Relaxed structures: Sc2AuGa3

Films of Sc2AuGa3 with (11-20) faces were cut to different thicknesses. Each has the bulk's composition, and bare surfaces. The in-plane lattice was held at the bulk's, and all atoms relaxed.

The (11-20) surface of Sc2AuGa3 (P3m1), 4.3 Å film, relaxed in r2SCAN:
12
Lattice="6.7745 0 0 0 7.4893 0 0 0 15.1557" pbc="T T F"
Ga 1.631 1.363 6.329
Ga 4.923 6.122 6.265
Ga 1.979 6.188 6.417
Au 5.3 1.289 6.463
Sc 3.504 3.762 6.773
Sc 0.036 3.744 6.855
Sc 0.036 0 8.301
Sc 3.504 0.018 8.383
Ga 1.979 2.444 8.739
Au 5.3 5.033 8.693
Ga 1.631 5.107 8.827
Ga 4.923 2.377 8.891

The (11-20) surface of Sc2AuGa3 (P3m1), 4.3 Å film, relaxed in PBEsol:
12
Lattice="6.6483 0 0 0 7.4673 0 0 0 15.1557" pbc="T T F"
Ga 1.628 1.363 6.322
Ga 4.867 6.105 6.256
Ga 1.918 6.162 6.401
Au 5.157 1.298 6.47
Sc 3.437 3.743 6.777
Sc 0.043 3.732 6.872
Sc 0.043 7.466 8.284
Sc 3.437 0.01 8.378
Au 5.157 5.031 8.685
Ga 1.918 2.428 8.755
Ga 1.628 5.096 8.834
Ga 4.867 2.371 8.9

The (11-20) surface of Sc2AuGa3 (P3m1), 6.5 Å film, relaxed in r2SCAN:
18
Lattice="6.7745 0 0 0 7.4893 0 0 0 17.3114" pbc="T T F"
Ga 4.793 6.125 6.227
Ga 1.404 1.327 6.312
Ga 2.156 6.239 6.381
Au 5.471 1.152 6.574
Sc 3.461 3.491 6.566
Sc 0.059 3.997 6.723
Sc 3.463 0.25 8.656
Ga 1.643 2.48 8.656
Ga 5.286 2.592 8.656
Ga 2.074 5.051 8.656
Au 4.836 5.14 8.656
Sc 0.13 7.229 8.656
Sc 0.059 3.997 10.588
Au 5.471 1.152 10.737
Sc 3.461 3.491 10.745
Ga 2.156 6.239 10.93
Ga 1.404 1.327 10.999
Ga 4.793 6.125 11.084

The (11-20) surface of Sc2AuGa3 (P3m1), 6.5 Å film, relaxed in PBEsol:
18
Lattice="6.6483 0 0 0 7.4673 0 0 0 17.3114" pbc="T T F"
Ga 4.746 6.108 6.226
Ga 1.388 1.322 6.318
Ga 2.089 6.215 6.387
Au 5.338 1.159 6.566
Sc 3.408 3.481 6.585
Sc 0.066 3.981 6.703
Sc 3.396 0.254 8.656
Ga 1.579 2.474 8.656
Ga 5.25 2.59 8.656
Ga 2.016 5.028 8.656
Au 4.727 5.125 8.656
Sc 0.111 7.202 8.656
Sc 0.066 3.981 10.608
Au 5.338 1.159 10.745
Sc 3.408 3.481 10.727
Ga 2.089 6.215 10.924
Ga 1.388 1.322 10.993
Ga 4.746 6.108 11.085

The (11-20) surface of Sc2AuGa3 (P3m1), 8.6 Å film, relaxed in r2SCAN:
24
Lattice="6.7745 0 0 0 7.4893 0 0 0 19.4671" pbc="T T F"
Ga 1.529 1.342 6.291
Ga 4.866 6.093 6.349
Ga 2.079 6.197 6.361
Au 5.437 1.168 6.54
Sc 0.013 3.842 6.541
Sc 3.393 3.778 6.568
Sc 0.077 0 8.539
Ga 4.846 2.556 8.628
Sc 3.467 7.456 8.57
Ga 2.029 2.48 8.652
Ga 1.511 5.002 8.665
Au 5.499 5.023 8.746
Au 5.499 1.278 10.721
Ga 1.511 1.257 10.802
Ga 2.029 6.224 10.815
Ga 4.846 6.301 10.839
Sc 0.077 3.744 10.928
Sc 3.467 3.711 10.897
Sc 3.393 0.033 12.899
Sc 0.013 0.098 12.926
Au 5.437 4.913 12.927
Ga 4.866 2.349 13.118
Ga 2.079 2.452 13.106
Ga 1.529 5.087 13.176

The (11-20) surface of Sc2AuGa3 (P3m1), 8.6 Å film, relaxed in PBEsol:
24
Lattice="6.6483 0 0 0 7.4673 0 0 0 19.4671" pbc="T T F"
Ga 1.53 1.325 6.308
Ga 4.836 6.081 6.319
Ga 1.994 6.17 6.355
Au 5.268 1.178 6.54
Sc 0.025 3.792 6.573
Sc 3.356 3.756 6.581
Sc 0.072 0.015 8.559
Ga 4.783 2.553 8.645
Sc 3.401 7.436 8.573
Ga 1.959 2.477 8.652
Ga 1.51 4.994 8.663
Au 5.366 5.028 8.719
Au 5.366 1.294 10.749
Ga 1.51 1.26 10.804
Ga 1.959 6.21 10.815
Ga 4.783 6.287 10.822
Sc 0.072 3.749 10.909
Sc 3.401 3.702 10.894
Sc 3.356 0.022 12.886
Sc 0.025 0.058 12.894
Au 5.268 4.911 12.927
Ga 4.836 2.347 13.148
Ga 1.994 2.436 13.112
Ga 1.53 5.059 13.159

The (11-20) surface of Sc2AuGa3 (P3m1), 10.8 Å film, relaxed in r2SCAN:
30
Lattice="6.7745 0 0 0 7.4893 0 0 0 21.6228" pbc="T T F"
Ga 1.504 1.325 6.311
Ga 4.854 6.097 6.302
Ga 2.085 6.182 6.377
Sc 0.027 3.822 6.521
Au 5.439 1.147 6.555
Sc 3.409 3.762 6.591
Sc 0.05 0.016 8.588
Ga 4.868 2.535 8.65
Sc 3.481 7.453 8.551
Ga 2.017 2.481 8.657
Ga 1.515 5.022 8.664
Au 5.488 5.026 8.68
Ga 1.441 1.244 10.811
Au 5.473 1.279 10.811
Sc 0.03 3.758 10.811
Sc 3.467 3.76 10.811
Ga 2.121 6.27 10.811
Ga 4.858 6.29 10.811
Au 5.488 5.026 12.943
Sc 0.05 0.016 13.035
Ga 2.017 2.481 12.965
Ga 4.868 2.535 12.973
Ga 1.515 5.022 12.959
Sc 3.481 7.453 13.072
Sc 3.409 3.762 15.031
Au 5.439 1.147 15.067
Sc 0.027 3.822 15.102
Ga 2.085 6.182 15.246
Ga 1.504 1.325 15.311
Ga 4.854 6.097 15.321

The (11-20) surface of Sc2AuGa3 (P3m1), 10.8 Å film, relaxed in PBEsol:
30
Lattice="6.6483 0 0 0 7.4673 0 0 0 21.6228" pbc="T T F"
Ga 1.502 1.309 6.328
Ga 4.812 6.085 6.297
Ga 2.016 6.159 6.376
Au 5.278 1.161 6.55
Sc 3.364 3.739 6.603
Sc 0.029 3.781 6.553
Sc 0.048 0.026 8.596
Sc 3.415 7.436 8.573
Ga 1.952 2.476 8.659
Ga 4.805 2.533 8.662
Ga 1.509 5.009 8.663
Au 5.364 5.024 8.674
Ga 1.435 1.239 10.811
Au 5.348 1.276 10.811
Sc 0.033 3.75 10.811
Sc 3.398 3.748 10.811
Ga 2.053 6.248 10.811
Ga 4.792 6.271 10.811
Au 5.364 5.024 12.949
Sc 0.048 0.026 13.027
Ga 1.952 2.476 12.964
Ga 4.805 2.533 12.961
Ga 1.509 5.009 12.96
Sc 3.415 7.436 13.05
Sc 3.364 3.739 15.019
Au 5.278 1.161 15.073
Sc 0.029 3.781 15.07
Ga 2.016 6.159 15.247
Ga 1.502 1.309 15.295
Ga 4.812 6.085 15.326
